Relaxed structures: Pnma NdScO3(100) on Ia-3 La2O3(110)

2 cells of NdScO3(100) on 1 of La2O3(110), with [01-1] along [1-1-1]; the film is strained by +1.7% and +0.1% in the plane and −1.3% along its normal. The learned potential PET-MAD placed the film on the substrate, for up to three pairs of terminations. DFT then relaxed up to 6 Å on each side of the interface, with the rest of the substrate held and the rest of the film rigid, and the same atoms of each slab alone.

The interface (40 La, 28 Nd, 144 O and 28 Sc atoms), relaxed in r2SCAN+rVV10:
240
Lattice="9.8162 0 0 -3.2721 9.2548 0 0 0 51.84" pbc="T T F"
La 4.711 0.272 6.708
O 4.1 2.507 6.72
O 0.89 4.561 6.652
La 1.665 2.4 6.94
O 7.115 6.402 6.852
La 4.948 6.988 6.913
O 2.652 7.501 6.932
La -1.365 4.477 7.099
O -0.659 2.122 7.189
O 2.568 0.045 7.263
La 1.816 5.771 8.429
O 4.325 5.663 8.636
O 5.628 8.332 8.595
O 5.627 0.937 8.682
La -1.796 7.83 8.719
La 4.753 3.272 8.815
O 7.13 3.611 8.911
O -0.551 5.779 8.912
La 8.031 1.32 9.026
O 2.262 3.368 8.96
O -0.788 9.168 10.51
O 2.236 6.903 10.575
La 4.723 7.082 10.607
O -0.532 2.456 10.733
La 4.898 0.006 10.813
La -1.616 4.638 10.813
O 7.094 6.813 10.863
La 1.826 2.185 11.023
O 4.312 2.358 11.023
O 7.343 0.053 11.106
O 7.095 3.458 12.635
O 4.314 5.945 12.65
La -1.45 7.966 12.564
O -0.551 5.642 12.725
La 8.367 1.421 12.793
La 1.822 6.048 12.793
O 2.231 3.675 12.861
O 0.895 8.362 12.935
O 0.895 0.901 12.95
La 4.722 3.602 13.021
O 4.167 9.246 14.496
La 7.994 4.759 14.568
O -2.488 7.166 14.586
O 4.056 2.019 14.707
La 1.636 2.314 14.796
La 4.908 6.941 14.796
O -0.784 2.609 14.886
O 2.488 6.716 15.007
La 1.822 9.123 15.025
O 5.649 4.636 15.097
La 8.367 1.025 16.572
O 2.377 3.726 16.643
O 1.041 0.953 16.732
O -0.895 5.52 16.657
La 4.722 3.207 16.8
La -1.823 7.834 16.8
O 5.503 7.937 16.943
O 0.551 8.241 16.868
O 5.993 1.169 16.958
La 1.45 5.916 17.029
O 5.76 4.558 18.504
O 8.775 2.271 18.593
La 1.45 2.446 18.576
O 2.721 7.071 18.714
La 4.908 0 18.804
La -1.636 4.627 18.804
O 3.823 2.184 18.893
La 5.095 6.809 19.032
O -2.231 6.984 19.015
O 0.784 4.697 19.104
O 6.033 0.98 20.522
La 5.15 3.3 20.551
O 1.034 1.364 20.712
O 0.66 8.05 20.721
La 1.85 5.995 20.83
La 8.342 1.451 20.881
La -1.751 8.308 20.943
O 7.514 3.799 20.967
O 4.212 5.526 21.001
O 5.554 8.271 21.032
O 3.871 2.545 22.346
La 4.878 0.129 22.512
O -2.215 6.757 22.612
O 0.848 4.71 22.69
La 5.088 6.76 22.848
La 1.647 2.313 22.979
O 2.685 7.267 22.995
O 2.537 0.087 23.108
O 6.532 1.75 23.099
O -0.628 2.127 23.053
La 8.187 4.383 23.188
O 6.031 5.003 24.134
La 4.93 3.02 24.386
La 8.022 0.89 24.617
La 1.649 5.796 24.594
La -1.636 7.858 24.568
O 5.908 7.846 25.119
O 2.706 3.052 25.242
O -1.035 5.719 25.228
O 5.135 1.057 25.552
O 7.573 2.877 25.845
O 0.408 1.139 25.921
O 0.941 7.623 25.935
O 3.619 5.849 25.963
Nd 6.258 5.465 26.508
Nd 3.099 0.808 26.717
O 1.032 4.803 26.938
O 7.53 0.189 26.988
Sc 2.994 4.174 27.044
Sc 6.264 1.826 27.14
Sc -0.263 6.378 27.122
O -1.609 8.059 27.148
Sc 6.228 8.819 27.085
O 5.022 3.559 27.156
Nd -0.317 2.93 27.298
Nd 2.906 7.591 27.388
O -1.719 5.314 28.125
O 5.631 7.109 28.129
O 2.445 2.491 28.193
O 4.848 0.793 28.284
O 0.016 0.705 28.781
O 7.277 2.498 28.807
O 3.276 5.325 28.804
O 0.718 7.14 28.791
Nd 4.57 2.963 29.631
Nd -1.979 7.555 29.593
O 0.059 3.482 29.679
O 3.316 8.114 29.731
Sc 1.367 1.837 29.908
Sc 7.872 4.167 29.892
Sc 4.639 6.456 29.896
Sc 1.318 8.802 29.952
O 2.605 0.167 30.146
Nd 7.932 0.726 30.202
O 5.911 4.828 30.167
Nd 1.378 5.352 30.201
O 2.683 3.005 31.032
O -1.289 5.808 31.012
O 5.963 7.647 31.008
O 5.199 1.186 31.069
O 0.447 1.152 31.679
O 7.555 3.015 31.65
O 3.719 5.779 31.679
O 1.011 7.642 31.65
Nd 2.995 0.735 32.499
Nd 6.267 5.362 32.499
O 7.595 0.299 32.553
O 1.051 4.926 32.553
Sc 6.255 1.854 32.773
Sc 2.986 4.168 32.773
Sc -0.289 6.481 32.773
Sc 6.258 8.796 32.773
Nd -0.299 2.974 33.045
O 4.92 3.412 32.995
Nd 2.973 7.601 33.045
O -1.625 8.04 32.995
O 4.955 0.687 33.892
O 2.252 2.55 33.866
O -1.589 5.314 33.892
O 5.525 7.178 33.866
O 0.048 0.692 34.513
O 7.157 2.551 34.542
O 3.32 5.319 34.513
O 0.613 7.178 34.542
Nd 4.609 2.974 35.362
O 0.012 3.412 35.41
Nd -1.935 7.601 35.362
O 3.284 8.039 35.41
Sc 1.348 1.852 35.632
Sc 7.892 4.166 35.633
Sc 4.62 6.479 35.632
Sc 1.348 8.793 35.633
O 2.685 0.295 35.855
Nd 7.901 0.731 35.908
O 5.957 4.923 35.855
Nd 1.357 5.359 35.908
O 5.356 1.153 36.727
O -1.189 5.78 36.727
O 2.648 3.013 36.757
O 5.92 7.641 36.757
O 0.447 1.152 37.402
O 7.555 3.015 37.373
O 3.719 5.779 37.402
O 1.011 7.642 37.373
Nd 2.995 0.735 38.221
Nd 6.267 5.362 38.221
O 7.595 0.299 38.275
O 1.051 4.926 38.275
Sc 6.255 1.854 38.496
Sc 2.986 4.168 38.496
Sc -0.289 6.481 38.496
Sc 6.258 8.796 38.496
O 4.92 3.412 38.718
O -1.625 8.04 38.718
Nd -0.299 2.974 38.768
Nd 2.973 7.601 38.768
O 4.955 0.687 39.615
O 2.252 2.55 39.589
O -1.589 5.314 39.615
O 5.525 7.178 39.589
O 0.048 0.692 40.236
O 3.32 5.319 40.236
O 7.157 2.551 40.265
O 0.613 7.178 40.265
Nd 4.61 2.986 41.093
Nd -1.934 7.613 41.093
O 0.002 3.446 41.254
O 3.274 8.074 41.254
Sc 1.335 1.835 41.401
Sc 7.859 4.161 41.396
Sc 4.607 6.462 41.401
Sc 1.315 8.788 41.396
O 2.664 0.265 41.597
O 5.936 4.893 41.597
Nd 7.94 0.787 41.683
Nd 1.396 5.414 41.683
O 5.298 1.174 42.495
O 2.655 3.051 42.485
O -1.246 5.801 42.495
O 5.927 7.679 42.485
O 0.337 1.117 43.124
O 7.516 2.979 43.127
O 3.609 5.744 43.124
O 0.972 7.607 43.127
O 7.66 0.386 44.146
Nd 2.957 0.676 44.119
O 1.115 5.013 44.146
Nd 6.229 5.303 44.119
Sc 6.075 1.78 44.22
Sc 2.96 3.985 44.213
Sc -0.469 6.408 44.22
Sc 6.232 8.613 44.213
Nd -0.234 3.107 44.454
O 4.908 3.435 44.534
Nd 3.038 7.735 44.454
O -1.636 8.062 44.534
O 5.029 0.339 45.166
O 1.949 2.519 45.158
O -1.515 4.967 45.166
O 5.221 7.146 45.158

The strained slab of Pnma NdScO3(100) alone (28 Nd, 84 O and 28 Sc atoms), relaxed in r2SCAN+rVV10:
140
Lattice="9.8162 0 0 -3.2721 9.2548 0 0 0 33.6" pbc="T T F"
O 0.741 1.223 7.367
O 7.512 3.375 7.361
O 4.013 5.85 7.367
O 0.968 8.002 7.361
O 7.582 0.242 7.951
O 1.038 4.869 7.952
Nd 2.916 0.583 8.095
Nd 6.188 5.211 8.094
Sc 6.455 1.93 8.255
Sc 3.004 4.373 8.262
Sc -0.089 6.557 8.255
Sc 6.276 9.001 8.262
Nd -0.26 3.041 8.424
O 4.875 3.357 8.365
Nd 3.013 7.668 8.424
O -1.669 7.984 8.365
O 4.975 0.775 9.359
O 2.414 2.589 9.361
O -1.569 5.402 9.359
O 5.686 7.216 9.361
O 0.002 0.703 9.991
O 7.267 2.505 9.982
O 3.274 5.33 9.992
O 0.721 7.132 9.982
Nd 4.559 2.907 10.748
Nd -1.985 7.534 10.748
O 0.07 3.502 10.861
O 3.342 8.128 10.861
Sc 1.375 1.878 11.06
Sc 7.917 4.184 11.065
Sc 4.647 6.505 11.06
Sc 1.373 8.812 11.064
O 2.654 0.213 11.167
O 5.926 4.84 11.167
Nd 7.927 0.74 11.38
Nd 1.383 5.369 11.38
O 5.23 1.169 12.224
O 2.696 2.989 12.217
O -1.315 5.797 12.224
O 5.967 7.617 12.217
O 0.462 1.161 12.837
O 7.569 3.024 12.809
O 3.734 5.788 12.837
O 1.025 7.651 12.809
O 7.61 0.308 13.711
Nd 3.01 0.744 13.657
O 1.065 4.936 13.711
Nd 6.282 5.371 13.657
Sc 6.27 1.863 13.932
Sc 3.001 4.178 13.931
Sc -0.274 6.49 13.932
Sc 6.273 8.805 13.931
Nd -0.285 2.983 14.204
O 4.934 3.421 14.153
Nd 2.987 7.61 14.204
O -1.61 8.049 14.153
O 2.267 2.56 15.025
O 5.539 7.187 15.025
O 4.969 0.696 15.05
O -1.575 5.323 15.05
O 0.062 0.701 15.671
O 7.171 2.56 15.7
O 3.334 5.328 15.671
O 0.627 7.187 15.7
Nd 4.623 2.983 16.52
Nd -1.921 7.611 16.52
O 0.026 3.421 16.568
O 3.298 8.049 16.568
Sc 1.363 1.861 16.791
Sc 7.906 4.175 16.792
Sc 4.635 6.488 16.791
Sc 1.362 8.802 16.792
O 2.699 0.304 17.013
O 5.971 4.932 17.013
Nd 7.915 0.74 17.066
Nd 1.371 5.368 17.066
O 5.37 1.162 17.885
O 2.662 3.022 17.916
O -1.174 5.789 17.885
O 5.934 7.65 17.916
O 7.569 3.024 18.531
O 1.025 7.651 18.531
O 0.462 1.161 18.56
O 3.734 5.788 18.56
O 7.61 0.308 19.434
Nd 3.01 0.744 19.38
O 1.065 4.936 19.434
Nd 6.282 5.371 19.38
Sc 6.27 1.863 19.654
Sc 3.001 4.178 19.654
Sc -0.274 6.49 19.654
Sc 6.273 8.805 19.654
Nd -0.285 2.983 19.926
O 4.934 3.421 19.876
Nd 2.987 7.61 19.926
O -1.61 8.049 19.876
O 2.267 2.56 20.747
O 5.539 7.187 20.747
O 4.969 0.696 20.773
O -1.575 5.323 20.773
O 0.062 0.701 21.394
O 7.171 2.56 21.423
O 3.334 5.328 21.394
O 0.627 7.187 21.423
Nd 4.625 2.995 22.251
Nd -1.92 7.622 22.251
O 0.017 3.456 22.412
O 3.289 8.083 22.412
Sc 1.349 1.844 22.559
Sc 7.873 4.17 22.554
Sc 4.621 6.471 22.559
Sc 1.329 8.797 22.554
O 2.678 0.274 22.756
Nd 7.955 0.796 22.841
O 5.95 4.902 22.756
Nd 1.41 5.423 22.841
O 2.669 3.06 23.643
O 5.941 7.688 23.643
O 5.313 1.183 23.653
O -1.231 5.81 23.653
O 0.351 1.126 24.283
O 7.53 2.989 24.285
O 3.624 5.753 24.283
O 0.986 7.616 24.285
O 7.674 0.395 25.304
Nd 2.971 0.685 25.277
O 1.13 5.022 25.304
Nd 6.243 5.312 25.277
Sc 6.09 1.789 25.378
Sc 2.974 3.994 25.371
Sc -0.454 6.417 25.378
Sc 6.247 8.622 25.371
Nd -0.219 3.116 25.613
Nd 3.053 7.744 25.613
O 4.923 3.444 25.693
O -1.622 8.071 25.693
O 5.043 0.348 26.325
O 1.963 2.528 26.316
O -1.501 4.976 26.325
O 5.235 7.155 26.316

The interface (40 La, 28 Nd, 144 O and 28 Sc atoms), relaxed in r2SCAN+rVV10:
240
Lattice="9.8162 0 0 -3.2721 9.2548 0 0 0 53.76" pbc="T T F"
O 5.573 0.933 7.213
La 1.867 5.608 7.163
O 4.21 5.542 7.345
O 5.866 8.563 7.259
La 4.71 3.201 7.402
La -1.835 7.83 7.37
O -0.43 5.976 7.453
La 7.859 1.274 7.565
O 2.182 3.456 7.566
O 6.941 3.511 7.66
O -0.828 9.176 8.878
O 2.235 6.875 9.043
La 4.751 7.072 8.961
O -0.577 2.401 9.188
La -1.573 4.601 9.183
La 1.604 9.248 9.234
O 7.155 6.83 9.284
O 7.274 0.117 9.53
La 1.767 2.192 9.496
O 4.268 2.349 9.515
O 7.106 3.474 11.107
O 4.337 5.976 11.096
La -1.453 7.955 11.074
O -0.543 5.659 11.217
La 8.341 1.429 11.272
O 2.224 3.686 11.345
La 1.822 6.041 11.273
O 0.886 0.883 11.424
O 0.866 8.359 11.409
La 4.739 3.617 11.481
La 7.994 4.759 13.025
O -2.488 7.166 13.043
O 4.167 9.246 12.953
O 4.056 2.019 13.164
La 1.636 2.314 13.254
O -0.784 2.609 13.343
La 4.908 6.941 13.254
O 2.488 6.716 13.464
La 1.822 9.123 13.482
O 5.649 4.636 13.554
La 8.367 1.025 15.029
O 2.377 3.726 15.1
O -0.895 5.52 15.114
O 1.041 0.953 15.189
La 4.722 3.207 15.257
La -1.823 7.834 15.257
O 0.551 8.241 15.325
O 5.993 1.169 15.415
O 5.503 7.937 15.4
La 1.45 5.916 15.486
La 1.45 2.446 17.033
O 5.76 4.558 16.961
O 8.775 2.271 17.05
O 2.721 7.071 17.171
La 4.908 0 17.261
La -1.636 4.627 17.261
O 3.823 2.184 17.35
La 5.095 6.809 17.489
O -2.231 6.984 17.472
O 0.784 4.697 17.561
La 5.095 3.339 19.036
O 1.041 1.318 19.122
O 0.551 8.085 19.107
O 5.993 1.014 19.197
La 8.367 1.421 19.265
La 1.822 6.048 19.265
O 5.503 8.302 19.332
O 7.439 3.735 19.407
O 4.167 5.529 19.422
La -1.823 8.23 19.493
O 0.875 4.607 20.939
La 4.719 0.149 21.049
O 4.076 2.547 21.081
O 7.341 6.644 21.187
La 1.638 2.312 21.252
La 4.931 6.938 21.267
O 2.517 7.268 21.326
O 9.016 2.068 21.478
La -1.448 4.482 21.472
O 2.358 0 21.58
La 1.874 5.687 23.016
O 5.645 0.954 23.157
O 4.36 5.558 23.156
O 5.67 8.338 23.204
La 4.731 3.224 23.342
La -1.809 7.839 23.339
O 2.323 3.348 23.361
O 7.079 3.644 23.368
O -0.528 5.826 23.422
La 8.003 1.276 23.561
O 2.522 0.025 24.796
O -0.412 2.591 24.798
O 2.323 7.029 24.817
La -1.517 4.612 25.122
La 4.696 7.114 25.051
La 1.627 9.191 25.194
La 1.787 2.131 25.254
O 7.08 6.635 25.629
O 7.329 0.069 25.718
O 4.193 2.406 25.801
O 1.571 2.647 27.544
O -1.36 4.671 27.501
O 4.761 7.068 27.456
O 5.044 -0.001 27.555
Nd 7.075 6.632 27.993
Nd 3.906 2.066 28.121
Nd 4.013 9.157 28.111
O 8.574 1.768 28.198
O 1.894 6.234 28.307
O 2.521 0.193 28.643
Sc 0.647 1.111 28.588
Sc 7.33 3.32 28.581
O 5.8 4.765 28.602
Sc 3.842 5.682 28.596
Sc 0.729 7.894 28.629
Nd 0.614 4.409 28.802
O 6.465 8.575 29.391
O 5.886 2.116 29.486
O -0.754 6.727 29.512
O 3.26 3.925 29.557
O 8.184 3.919 30.246
O 0.904 2.105 30.257
O 4.212 6.581 30.293
O 1.445 8.516 30.341
Nd 5.491 4.375 31.022
Nd -1.028 9.013 31.036
O 7.491 0.244 31.093
O 0.977 4.929 31.141
Sc 5.57 0.954 31.238
Sc 5.533 7.917 31.212
Sc 2.292 3.278 31.33
Sc -1.021 5.63 31.307
O 3.573 1.643 31.504
O 6.823 6.264 31.507
Nd 8.804 2.102 31.641
Nd 2.325 6.802 31.653
O 6.213 2.584 32.401
O -2.973 9.058 32.39
O 3.617 4.373 32.459
O -0.405 7.234 32.453
O 1.295 2.57 33.044
O 4.567 7.198 33.044
O -1.364 4.503 33.072
O 1.908 9.13 33.072
O 8.537 1.703 33.946
Nd 3.937 2.139 33.892
O 1.993 6.33 33.946
Nd 7.209 6.766 33.892
Sc 0.633 0.958 34.167
Sc 7.178 3.275 34.166
Sc 3.905 5.585 34.167
Sc 0.633 7.902 34.166
O 2.548 0.218 34.388
Nd 0.602 4.406 34.439
O 5.82 4.845 34.388
Nd 3.874 9.034 34.439
O 5.897 2.043 35.26
O 3.239 3.97 35.285
O -0.647 6.671 35.26
O 6.511 8.597 35.285
O 0.99 2.04 35.936
O 8.151 3.973 35.907
O 4.262 6.668 35.936
O 1.607 8.6 35.907
O 7.456 0.218 36.803
Nd 5.511 4.407 36.755
O 0.912 4.846 36.803
Nd -1.034 9.034 36.755
Sc 5.539 0.958 37.026
Sc 2.267 3.272 37.027
Sc -1.005 5.585 37.026
Sc 5.54 7.899 37.027
O 3.627 1.699 37.248
O 6.899 6.327 37.248
Nd 8.843 2.135 37.301
Nd 2.299 6.763 37.301
O 3.545 4.503 38.12
O -2.999 9.131 38.12
O 6.201 2.571 38.151
O -0.343 7.198 38.151
O 1.295 2.57 38.766
O -1.364 4.503 38.795
O 4.567 7.198 38.766
O 1.908 9.13 38.795
Nd 3.937 2.139 39.615
Nd 7.209 6.766 39.615
O 8.537 1.703 39.669
O 1.993 6.33 39.669
Sc 0.633 0.958 39.889
Sc 7.178 3.275 39.889
Sc 3.905 5.585 39.889
Sc 0.633 7.902 39.889
O 2.548 0.218 40.111
O 5.82 4.845 40.111
Nd 0.602 4.406 40.161
Nd 3.874 9.034 40.161
O 5.897 2.043 40.982
O 3.239 3.97 41.008
O -0.647 6.671 40.982
O 6.511 8.597 41.008
O 8.151 3.973 41.629
O 1.607 8.6 41.629
O 0.99 2.04 41.658
O 4.262 6.668 41.658
Nd 5.521 4.412 42.486
Nd -1.023 9.039 42.486
O 7.491 0.221 42.647
O 0.947 4.848 42.647
Sc 5.528 0.94 42.794
Sc 2.274 3.239 42.789
Sc -1.017 5.567 42.794
Sc 5.546 7.866 42.789
O 3.605 1.669 42.991
O 6.877 6.297 42.991
Nd 8.882 2.191 43.076
Nd 2.338 6.818 43.076
O 6.235 2.59 43.878
O 3.583 4.456 43.888
O -0.31 7.217 43.878
O -2.961 9.084 43.888
O 1.274 2.522 44.52
O -1.361 4.387 44.518
O 4.547 7.149 44.52
O 1.911 9.014 44.518
O 8.597 1.792 45.539
Nd 3.894 2.083 45.512
O 2.053 6.42 45.539
Nd 7.166 6.71 45.512
Sc 0.624 0.764 45.613
Sc 7.013 3.189 45.606
Sc 3.896 5.391 45.613
Sc 0.469 7.816 45.606
Nd 0.706 4.513 45.848
Nd 3.978 9.14 45.848
O 2.573 0.215 45.928
O 5.845 4.842 45.928
O 5.968 1.747 46.551
O 2.886 3.924 46.56
O -0.576 6.374 46.551
O 6.158 8.551 46.56
